Relaxed structures: I-4 ZnAl2Se4(001) on I4/mmm K2HgO2(001)

2 cells of ZnAl2Se4(001) on 4 of K2HgO2(001), with [110] along [010]; the film is strained by −1.6% and −1.6% in the plane and +1.7% along its normal. The learned potential PET-MAD placed the film on the substrate, for up to three pairs of terminations. DFT then relaxed up to 6 Å on each side of the interface, with the rest of the substrate held and the rest of the film rigid, and the same atoms of each slab alone.

The interface (16 Al, 12 Hg, 24 K, 24 O, 32 Se and 8 Zn atoms), relaxed in r2SCAN+rVV10:
116
Lattice="7.7119 0 0 0 7.7119 0 0 0 56" pbc="T T F"
K 1.935 1.931 7.343
K 5.791 1.931 7.343
K 1.935 5.787 7.343
K 5.791 5.787 7.343
O 0.008 0.003 7.763
O 3.864 0.003 7.763
O 0.008 3.859 7.763
O 3.864 3.859 7.763
Hg 0.004 0.003 9.738
Hg 3.86 0.003 9.738
Hg 0.004 3.859 9.738
Hg 3.86 3.859 9.738
O 3.851 3.855 11.709
O 7.707 3.855 11.709
O 3.851 7.711 11.709
O 7.707 7.711 11.709
K 1.928 1.928 12.094
K 5.784 1.928 12.094
K 1.928 5.784 12.094
K 5.784 5.784 12.094
K 0 0 14.333
K 3.856 0 14.333
K 0 3.856 14.333
K 3.856 3.856 14.333
O 1.928 1.928 14.724
O 5.784 1.928 14.724
O 1.928 5.784 14.724
O 5.784 5.784 14.724
Hg 1.928 1.928 16.711
Hg 5.784 1.928 16.711
Hg 1.928 5.784 16.711
Hg 5.784 5.784 16.711
O 1.928 1.928 18.697
O 5.784 1.928 18.697
O 1.928 5.784 18.697
O 5.784 5.784 18.697
K 0 0 19.088
K 3.856 0 19.088
K 0 3.856 19.088
K 3.856 3.856 19.088
K 1.928 1.928 21.327
K 5.784 1.928 21.327
K 1.928 5.784 21.327
K 5.784 5.784 21.327
O 3.858 3.858 21.618
O 0.002 7.711 21.629
O 3.858 7.711 21.57
O 0.001 3.854 22.294
Hg 3.847 7.703 23.533
Hg 3.843 3.858 23.597
Hg 7.703 7.707 23.607
Hg 7.7 3.837 24.234
O 3.825 3.855 25.544
O 3.835 7.699 25.475
O 7.691 7.705 25.557
K 2.065 1.742 26.21
K 5.622 5.972 26.248
K 5.557 1.744 26.269
O 7.686 3.817 26.286
K 2.094 5.974 26.31
Al 7.686 3.785 27.988
Se 3.735 1.713 28.947
Se 3.942 5.565 28.948
Se 7.679 1.714 29.022
Se 7.704 5.82 29.07
Al 2.002 1.818 30.462
Zn 5.546 1.826 30.48
Zn 2.135 5.625 30.494
Al 5.663 5.628 30.482
Se 1.798 3.689 31.95
Se 5.678 7.545 31.915
Se 1.982 7.621 31.911
Se 5.876 3.744 31.956
Al 3.835 3.716 33.227
Al 7.687 7.573 33.219
Se 3.867 1.709 34.529
Se 7.657 1.868 34.53
Se 0.011 5.565 34.529
Se 3.801 5.724 34.53
Zn 1.906 1.786 35.989
Al 5.761 1.787 35.988
Al 1.905 5.643 35.988
Zn 5.762 5.642 35.989
Se 1.984 3.748 37.448
Se 5.683 3.681 37.448
Se 1.827 7.537 37.448
Se 5.84 7.604 37.448
Al 7.69 3.717 38.748
Al 3.834 7.573 38.748
Se 0.011 1.709 40.047
Se 3.801 1.868 40.048
Se 3.867 5.565 40.047
Se 7.657 5.724 40.048
Al 1.905 1.787 41.506
Zn 5.762 1.786 41.507
Zn 1.906 5.642 41.507
Al 5.761 5.643 41.506
Se 1.827 3.681 42.966
Se 5.84 3.748 42.966
Se 5.683 7.537 42.966
Se 1.984 7.604 42.966
Al 3.832 3.719 44.177
Al 7.689 7.573 44.283
Se 7.684 1.938 45.462
Se 7.698 5.498 45.464
Se 3.928 1.802 45.683
Se 3.74 5.63 45.688
Al 5.964 2.002 47.126
Al 1.702 5.43 47.129
Zn 5.956 5.425 47.147
Zn 1.705 2.004 47.152
Al 3.834 7.574 47.184
Se 1.853 7.515 48.357
Se 5.82 7.627 48.351
Se 5.8 3.677 48.677
Se 1.866 3.752 48.678

The strained slab of I-4 ZnAl2Se4(001) alone (16 Al, 32 Se and 8 Zn atoms), relaxed in r2SCAN+rVV10:
56
Lattice="7.7119 0 0 0 7.7119 0 0 0 33.6" pbc="T T F"
Se 0.223 5.173 6.897
Se 4.107 5.993 6.917
Se 3.426 2.197 7.029
Se 7.59 1.69 7.06
Al 2.545 4.451 7.661
Zn 0.298 7.247 8.024
Zn 5.508 1.813 8.342
Al 5.878 5.362 8.321
Al 1.708 1.832 8.621
Se 5.811 7.387 9.756
Se 1.818 3.87 9.94
Se 1.967 7.545 9.877
Se 5.862 3.632 9.963
Al 3.845 3.721 11.233
Al 7.707 7.571 11.24
Se 3.867 1.708 12.537
Se 7.657 1.867 12.539
Se 0.011 5.564 12.537
Se 3.801 5.723 12.539
Zn 1.906 1.785 13.997
Al 5.761 1.786 13.997
Al 1.905 5.642 13.997
Zn 5.762 5.641 13.997
Se 1.984 3.747 15.457
Se 5.683 3.68 15.456
Se 1.827 7.536 15.456
Se 5.84 7.603 15.457
Al 7.69 3.716 16.757
Al 3.834 7.572 16.757
Se 0.011 1.708 18.056
Se 3.801 1.867 18.057
Se 3.867 5.564 18.056
Se 7.657 5.723 18.057
Al 1.905 1.786 19.515
Zn 5.762 1.785 19.516
Zn 1.906 5.641 19.516
Al 5.761 5.642 19.515
Se 1.827 3.68 20.974
Se 5.84 3.747 20.975
Se 5.683 7.536 20.974
Se 1.984 7.603 20.975
Al 3.832 3.718 22.185
Al 7.689 7.572 22.291
Se 7.684 1.937 23.471
Se 7.698 5.496 23.473
Se 3.928 1.801 23.692
Se 3.74 5.629 23.696
Al 5.964 2.001 25.134
Al 1.702 5.429 25.137
Zn 1.705 2.003 25.16
Zn 5.956 5.423 25.156
Al 3.834 7.573 25.192
Se 1.853 7.514 26.366
Se 5.82 7.626 26.36
Se 5.8 3.676 26.686
Se 1.866 3.751 26.687
